Relaxed structures: P-6m2 WC(10-11) on Fm-3m Li3Sb(110)

8 cells of WC(10-11) on 3 of Li3Sb(110), with [11-2-3] along [1-1-2]; the film is strained by +4.2% and −1.6% in the plane and −0.7% along its normal. The learned potential PET-MAD placed the film on the substrate, for up to three pairs of terminations. DFT then relaxed up to 6 Å on each side of the interface, with the rest of the substrate held and the rest of the film rigid, and the same atoms of each slab alone.

The interface (56 C, 90 Li, 30 Sb and 56 W atoms), relaxed in r2SCAN+rVV10:
232
Lattice="4.6144 6.5257 0 -9.2287 6.5257 0 0 0 48" pbc="T T F"
Li 0.006 1.407 6.717
Li -4.608 5.12 6.725
Li 0.006 5.12 6.725
Li -4.608 7.933 6.717
Li 0.006 7.933 6.717
Li -4.608 11.645 6.725
Sb -6.916 6.53 6.778
Sb -2.302 6.53 6.778
Sb 2.312 6.53 6.778
Li -2.3 3.261 7.047
Li -6.914 9.786 7.047
Li -2.3 9.786 7.047
Sb -4.613 3.265 8.951
Sb 0.001 3.265 8.951
Sb -4.613 9.79 8.951
Li -6.921 4.956 9.077
Li -2.307 4.956 9.077
Li 2.308 4.956 9.077
Li -4.617 6.526 9.06
Li -0.003 6.526 9.06
Li 4.611 6.526 9.06
Li -6.92 8.098 9.078
Li -2.306 8.098 9.078
Li 2.308 8.098 9.078
Li 0 1.631 11.343
Li -2.307 3.263 11.343
Li 2.307 3.263 11.343
Li -4.614 4.894 11.343
Li 0 4.894 11.343
Sb -6.921 6.526 11.343
Sb -2.307 6.526 11.343
Sb 2.307 6.526 11.343
Li -4.614 8.157 11.343
Li 0 8.157 11.343
Li -2.307 9.789 11.343
Li -4.614 11.42 11.343
Li 0 0 13.65
Li -2.307 1.631 13.65
Sb -4.614 3.263 13.65
Sb 0 3.263 13.65
Li -6.921 4.894 13.65
Li -2.307 4.894 13.65
Li 2.307 4.894 13.65
Li -4.614 6.526 13.65
Li 0 6.526 13.65
Li -6.921 8.157 13.65
Li -2.307 8.157 13.65
Sb -4.614 9.789 13.65
Li 0 1.631 15.957
Li -2.307 3.263 15.957
Li 2.307 3.263 15.957
Li -4.614 4.894 15.957
Li 0 4.894 15.957
Sb -6.921 6.526 15.957
Sb -2.307 6.526 15.957
Sb 2.307 6.526 15.957
Li -4.614 8.157 15.957
Li 0 8.157 15.957
Li -2.307 9.789 15.957
Li -4.614 11.42 15.957
Li 0 0 18.265
Li -2.307 1.631 18.265
Sb -4.614 3.263 18.265
Sb 0 3.263 18.265
Li -6.921 4.894 18.265
Li -2.307 4.894 18.265
Li 2.307 4.894 18.265
Li -4.614 6.526 18.265
Li 0 6.526 18.265
Li -6.921 8.157 18.265
Li -2.307 8.157 18.265
Sb -4.614 9.789 18.265
Li 0 1.631 20.572
Li -2.307 3.263 20.572
Li 2.307 3.263 20.572
Li -4.614 4.894 20.572
Li 0 4.894 20.572
Sb -6.921 6.526 20.572
Sb -2.307 6.526 20.572
Sb 2.307 6.526 20.572
Li -4.614 8.157 20.572
Li 0 8.157 20.572
Li -2.307 9.789 20.572
Li -4.614 11.42 20.572
Li 0 0 22.879
Li -2.307 1.631 22.879
Sb -4.614 3.263 22.879
Sb 0 3.263 22.879
Li -6.921 4.894 22.879
Li -2.307 4.894 22.879
Li 2.307 4.894 22.879
Li -4.614 6.526 22.879
Li 0 6.526 22.879
Li -6.921 8.157 22.879
Li -2.307 8.157 22.879
Sb -4.614 9.789 22.879
Li -2.403 9.895 24.977
Li 0.131 1.62 25.071
Sb -6.975 6.404 25.114
Li 0.025 8.255 25.067
Li -4.58 4.962 25.215
Li 0.265 4.956 25.191
Sb -2.141 6.51 25.231
Sb 2.383 6.703 25.222
Li -4.574 7.867 25.166
Li -2.103 3.32 25.325
Li -4.693 11.456 25.254
Li -6.723 9.464 25.382
Sb 0.551 3.204 27.343
Li -2.078 8.341 27.348
Li -0.575 0.69 27.432
Li 0.729 7.234 27.352
Sb -4.731 9.282 27.413
Li -2.821 11.254 27.57
Sb -4.692 3.701 27.713
Li 2.494 5.065 27.76
Li -1.293 5.446 27.817
Li -6.866 7.489 27.779
Li -4.009 6.563 27.865
Li -2.162 2.634 28.3
W -6.443 9.566 29.843
W -0.209 3.829 29.913
W -3.003 4.585 29.945
W -5.927 5.364 29.913
W -0.637 7.87 29.862
W -3.501 8.696 29.887
W -4.133 12.701 29.946
W 2.272 6.969 29.957
C -4.072 6.572 30.114
C -6.951 7.399 30.098
C -0.65 1.67 30.157
C -3.444 2.455 30.226
C 1.715 4.894 30.189
C -1.195 5.747 30.172
C -1.753 9.78 30.258
C -4.623 10.634 30.256
W 0.961 1.759 31.668
W -1.928 2.551 31.736
W 3.262 4.979 31.737
W 0.364 5.815 31.719
W -2.518 6.649 31.698
W -5.401 7.463 31.667
W -0.187 9.88 31.717
W -3.076 10.697 31.738
C -0.106 3.725 32.047
C -2.997 4.549 32.044
C -5.874 5.372 32.027
C 2.192 6.969 32.05
C -0.693 7.782 32.018
C -3.584 8.605 32.041
C -6.455 9.419 32.009
C -4.145 12.702 32.028
W 1.438 3.795 33.594
W -1.442 4.62 33.602
W -4.329 5.438 33.59
W -7.207 6.255 33.589
W 3.75 7.065 33.599
W 0.857 7.879 33.6
W -2.025 8.694 33.6
W -4.906 9.503 33.592
C 0.95 1.693 33.894
C -1.936 2.508 33.914
C 3.258 4.955 33.912
C 0.37 5.768 33.914
C -2.515 6.588 33.906
C -5.398 7.402 33.897
C -0.204 9.85 33.904
C -3.087 10.668 33.912
W -0.38 2.596 35.462
W -3.264 3.411 35.462
W 1.927 5.858 35.462
W -0.957 6.674 35.462
W -3.841 7.49 35.462
W -6.725 8.306 35.462
W -1.534 10.753 35.462
W -4.418 11.568 35.462
C 1.436 3.75 35.779
C -1.448 4.565 35.779
C -4.332 5.381 35.779
C -7.216 6.197 35.779
C 3.743 7.012 35.779
C 0.859 7.828 35.779
C -2.025 8.644 35.779
C -4.909 9.46 35.779
W 0.107 4.657 37.341
W -2.777 5.472 37.341
W -5.661 6.288 37.341
W -8.545 7.104 37.341
W 2.414 7.919 37.341
W -0.47 8.735 37.341
W -3.354 9.551 37.341
W -6.238 10.367 37.341
C -0.384 2.543 37.648
C -3.268 3.359 37.648
C 1.923 5.806 37.648
C -0.961 6.622 37.648
C -3.845 7.437 37.648
C -6.729 8.253 37.648
C -1.537 10.7 37.648
C -4.421 11.516 37.648
W 1.168 2.639 39.235
W -1.716 3.455 39.235
W -4.6 4.271 39.235
W 3.475 5.902 39.235
W 0.592 6.718 39.235
W -2.292 7.534 39.235
W -5.176 8.349 39.235
W -2.869 11.612 39.235
C 0.099 4.619 39.528
C -2.785 5.435 39.528
C -5.669 6.25 39.528
C -8.553 7.066 39.528
C 2.406 7.882 39.528
C -0.477 8.697 39.528
C -3.361 9.513 39.528
C -6.245 10.329 39.528
W -0.647 1.491 41.075
W 1.66 4.753 41.075
W -1.224 5.569 41.075
W -4.108 6.385 41.075
W -6.992 7.201 41.075
W 1.083 8.832 41.075
W -1.8 9.648 41.075
W -4.684 10.463 41.075
C 1.144 2.562 41.36
C -1.74 3.377 41.36
C -4.624 4.193 41.36
C 3.451 5.825 41.36
C 0.568 6.64 41.36
C -2.316 7.456 41.36
C -5.2 8.272 41.36
C -2.893 11.534 41.36

The strained slab of P-6m2 WC(10-11) alone (56 C and 56 W atoms), relaxed in r2SCAN+rVV10:
112
Lattice="4.6144 6.5257 0 -9.2287 6.5257 0 0 0 25.6" pbc="T T F"
W -0.063 3.817 7.092
W -2.947 4.633 7.092
W -5.831 5.448 7.092
W -8.715 6.264 7.092
W 2.244 7.08 7.092
W -0.64 7.896 7.092
W -3.524 8.711 7.092
W -6.408 9.527 7.092
C -0.556 1.686 7.298
C -3.44 2.502 7.298
C 1.751 4.949 7.298
C -1.133 5.765 7.298
C -4.017 6.581 7.298
C -6.901 7.396 7.298
C -1.71 9.844 7.298
C -4.594 10.659 7.298
W 0.994 1.777 8.871
W -1.89 2.592 8.871
W -4.774 3.408 8.871
W 3.301 5.039 8.871
W 0.417 5.855 8.871
W -2.467 6.671 8.871
W -5.351 7.487 8.871
W -3.044 10.749 8.871
C -0.072 3.752 9.169
C -2.956 4.568 9.169
C -5.84 5.384 9.169
C -8.724 6.199 9.169
C 2.235 7.015 9.169
C -0.649 7.831 9.169
C -3.533 8.646 9.169
C -6.417 9.462 9.169
W 1.477 3.841 10.743
W -1.407 4.656 10.743
W -4.291 5.472 10.743
W -7.175 6.288 10.743
W 3.784 7.103 10.743
W 0.901 7.919 10.743
W -1.983 8.735 10.743
W -4.867 9.551 10.743
C 0.985 1.73 11.057
C -1.899 2.546 11.057
C 3.292 4.993 11.057
C 0.408 5.809 11.057
C -2.476 6.625 11.057
C -5.36 7.44 11.057
C -0.169 9.887 11.057
C -3.053 10.703 11.057
W -0.344 2.636 12.612
W -3.228 3.452 12.612
W 1.963 5.899 12.612
W -0.921 6.715 12.612
W -3.805 7.531 12.612
W -6.689 8.346 12.612
W -1.497 10.793 12.612
W -4.381 11.609 12.612
C 1.472 3.79 12.929
C -1.412 4.606 12.929
C -4.296 5.422 12.929
C -7.18 6.237 12.929
C 3.779 7.053 12.929
C 0.895 7.869 12.929
C -1.989 8.685 12.929
C -4.873 9.5 12.929
W 0.143 4.697 14.491
W -2.741 5.513 14.491
W -5.625 6.329 14.491
W -8.509 7.144 14.491
W 2.45 7.96 14.491
W -0.434 8.776 14.491
W -3.318 9.592 14.491
W -6.202 10.407 14.491
C -0.348 2.584 14.798
C -3.232 3.4 14.798
C 1.959 5.847 14.798
C -0.925 6.662 14.798
C -3.808 7.478 14.798
C -6.692 8.294 14.798
C -1.501 10.741 14.798
C -4.385 11.557 14.798
W 1.204 2.68 16.385
W -1.679 3.496 16.385
W -4.563 4.311 16.385
W 3.512 5.943 16.385
W 0.628 6.758 16.385
W -2.256 7.574 16.385
W -5.14 8.39 16.385
W -2.833 11.653 16.385
C 0.135 4.66 16.678
C -2.749 5.475 16.678
C -5.633 6.291 16.678
C -8.517 7.107 16.678
C 2.443 7.922 16.678
C -0.441 8.738 16.678
C -3.325 9.554 16.678
C -6.209 10.37 16.678
W -0.611 1.531 18.225
W 1.696 4.794 18.225
W -1.188 5.61 18.225
W -4.072 6.426 18.225
W -6.956 7.241 18.225
W 1.12 8.873 18.225
W -1.764 9.688 18.225
W -4.648 10.504 18.225
C 1.18 2.602 18.51
C -1.704 3.418 18.51
C -4.588 4.234 18.51
C 3.488 5.865 18.51
C 0.604 6.681 18.51
C -2.28 7.497 18.51
C -5.164 8.312 18.51
C -2.857 11.575 18.51
